Relaxed surfaces of BiIn2Sb4Al3 (R3m)

Miller indices refer to the conventional cell with roughly a = 4.4 Å, c = 54.3 Å. A slab's termination, or an adsorbate's site, needn't be the most stable one. Unless it was free, the lattice is the bulk crystal's, which may come from another functional.

A (11-20) slab (15 Al, 5 Bi, 10 In and 20 Sb atoms), relaxed in r2SCAN+rVV10:
50
Lattice="7.7608 0 0 2.5869 18.3052 0 0 0 23.4214" pbc="T T F"
Sb 5.051 3.898 6.805
Sb 5.064 14.694 6.808
Bi 10.269 18.215 6.889
Sb 2.551 7.363 7.13
Sb 7.728 10.797 7.117
In 7.443 2.698 7.634
In 7.456 13.534 7.68
Al 4.899 17.179 7.717
Al 4.892 6.324 7.84
Al 2.311 9.859 7.928
In 4.003 2.999 9.299
In 4.043 13.864 9.337
Bi 4.029 0.084 9.447
Sb 1.377 3.976 9.439
Sb 9.175 14.842 9.433
Al 9.233 17.507 9.352
Al 1.409 6.642 9.454
Sb 6.584 7.447 9.544
Al 6.603 10.13 9.461
Sb 4.047 11.028 9.541
Bi 0.088 0.03 11.711
In 7.857 2.932 11.711
Sb 5.213 3.904 11.711
Al 5.242 6.577 11.711
Sb 2.67 7.457 11.711
Al 2.695 10.157 11.711
Sb 7.863 10.958 11.711
In 7.89 13.801 11.711
Sb 5.271 14.831 11.711
Al 5.307 17.506 11.711
Sb 6.584 7.447 13.878
Sb 4.047 11.028 13.88
Bi 4.029 0.084 13.975
Sb 1.377 3.976 13.982
Al 1.409 6.642 13.968
Al 6.603 10.13 13.961
Sb 9.175 14.842 13.988
In 4.003 2.999 14.123
In 4.043 13.864 14.084
Al 9.233 17.507 14.07
Al 2.311 9.859 15.494
Al 4.892 6.324 15.582
In 7.456 13.534 15.742
Al 4.899 17.179 15.704
In 7.443 2.698 15.787
Sb 2.551 7.363 16.291
Sb 7.728 10.797 16.305
Bi 10.269 18.215 16.533
Sb 5.051 3.898 16.617
Sb 5.064 14.694 16.613

A (0 1 -1 20) slab (15 Al, 5 Bi, 10 In and 20 Sb atoms), relaxed in r2SCAN+rVV10 with the first 10 atoms held:
50
Lattice="4.4807 0 0 0 31.6907 0 0 0 23.7037" pbc="T T F"
Sb 0 31.645 11.713
In 2.24 4.752 11.775
Al 2.24 11.104 11.795
Bi 0 12.681 11.784
Sb 0 25.403 11.848
Al 2.24 30.115 11.79
Sb 0 6.403 11.868
In 2.24 17.518 11.901
Al 2.24 23.868 11.918
Sb 0 19.166 11.991
Sb 0 13.176 7.024
Bi 0 19.272 6.999
Sb 0 6.283 7.117
Sb 0 25.889 7.117
Sb 0 0.026 7.229
In 2.24 11.725 7.811
Al 2.24 5.073 7.929
Al 2.24 17.968 7.862
In 2.24 24.451 7.911
Al 2.24 30.491 8.02
Al 0 1.472 9.488
Sb 2.24 2.982 9.534
In 0 7.892 9.453
Al 0 14.249 9.477
Sb 2.24 9.586 9.586
Bi 2.24 15.843 9.558
In 0 20.644 9.578
Al 0 26.933 9.592
Sb 2.24 22.342 9.726
Sb 2.24 28.448 9.688
Sb 2.24 28.481 13.914
Bi 2.24 9.409 13.963
Al 0 26.972 14.034
Sb 2.24 3.153 14.105
Al 0 7.815 14.143
Sb 2.24 22.254 14.077
In 0 1.448 14.157
Sb 2.24 15.918 14.241
Al 0 20.732 14.176
In 0 14.22 14.303
Al 2.24 24.39 15.634
Al 2.24 5.215 15.732
Al 2.24 18.084 15.729
In 2.24 30.495 15.849
In 2.24 11.506 15.915
Sb 0 25.647 16.368
Sb 0 19.344 16.464
Bi 0 6.535 16.586
Sb 0 0.198 16.72
Sb 0 12.89 16.818

A (11-23) slab (15 Al, 5 Bi, 10 In and 20 Sb atoms), relaxed in r2SCAN+rVV10 with the first 20 atoms held:
50
Lattice="7.7608 0 0 -1.2935 18.4418 0 0 0 25.4542" pbc="T T F"
In 0 13.065 10.645
Sb 5.174 14.087 10.77
Al 5.174 16.723 11.092
Bi 2.587 17.619 11.202
In 3.88 2.045 11.553
Sb 1.293 3.063 11.678
Al 1.293 5.7 12
Sb 6.467 6.522 12.101
Al 6.467 9.177 12.426
Sb 3.88 9.992 12.526
In 3.88 12.793 12.868
Sb 1.293 13.815 12.993
Al 1.293 16.451 13.316
Bi 6.467 17.347 13.426
In 0 1.773 13.777
Sb 5.174 2.79 13.901
Al 5.174 5.428 14.224
Sb 2.587 6.25 14.325
Al 2.587 8.905 14.65
Sb 0 9.72 14.749
Sb 2.397 3.406 7.504
Sb 6.55 6.73 7.602
Sb 3.856 10.281 7.937
Sb 1.068 14.159 8.214
Al 1.179 5.667 8.296
Al 6.199 9.161 8.617
Bi 6.236 17.702 8.698
In 3.506 12.93 8.851
In 0.311 2.106 9.161
Sb 4.906 3.224 9.179
Al 0.872 16.55 9.345
Al 5.236 5.815 9.793
Sb 2.742 6.832 10.054
Al 2.662 9.471 10.195
Sb 0.08 10.254 10.385
In 0.056 12.54 15.221
Sb 5.193 13.546 15.235
Al 5.203 16.174 15.626
Bi 2.578 17.073 15.657
Al 0.84 5.006 15.867
In 4.098 1.516 16.201
Al 6.003 8.409 16.21
Sb 1.321 2.45 16.359
Sb 6.23 5.818 16.682
In 3.447 12.106 16.851
Sb 3.672 9.306 17.079
Al 0.834 15.707 17.238
In 6.797 0.945 17.342
Sb 1.033 13.123 17.842
Bi 6.19 16.636 18.162

A (0001) slab (12 Al, 4 Bi, 8 In and 16 Sb atoms), relaxed in r2SCAN+rVV10 with the first 20 atoms held:
40
Lattice="8.9614 0 0 -4.4807 7.7608 0 0 0 32.7652" pbc="T T F"
Sb 0 2.587 11.741
Sb 4.481 2.587 11.741
Sb -2.24 6.467 11.741
Sb 2.24 6.467 11.741
Al 0 2.587 14.416
Al 4.481 2.587 14.416
Al -2.24 6.467 14.416
Al 2.24 6.467 14.416
Sb 0 0 15.237
Sb 4.481 0 15.237
Sb -2.24 3.88 15.237
Sb 2.24 3.88 15.237
In 0 0 18.058
In 4.481 0 18.058
In -2.24 3.88 18.058
In 2.24 3.88 18.058
Sb 2.24 1.293 19.088
Sb 6.721 1.293 19.088
Sb 0 5.174 19.088
Sb 4.481 5.174 19.088
In 2.241 4.113 8.124
In 0.199 7.646 8.123
In 4.28 7.644 8.124
Sb 2.239 1.294 8.213
Sb 6.721 1.741 8.162
Sb -0.388 4.95 8.162
Sb 4.87 4.949 8.162
Al 2.24 1.294 10.91
Al 6.721 1.314 10.852
Al -0.018 5.164 10.852
Al 4.499 5.163 10.853
Al 2.166 1.336 21.633
Al 6.724 1.118 21.79
Al 0.153 5.259 21.79
Al 4.299 5.279 21.795
Bi 4.458 2.586 22.636
Bi -2.251 6.488 22.636
Bi -0.029 2.604 22.763
Bi 2.223 6.478 23.11
In 2.294 1.262 24.486
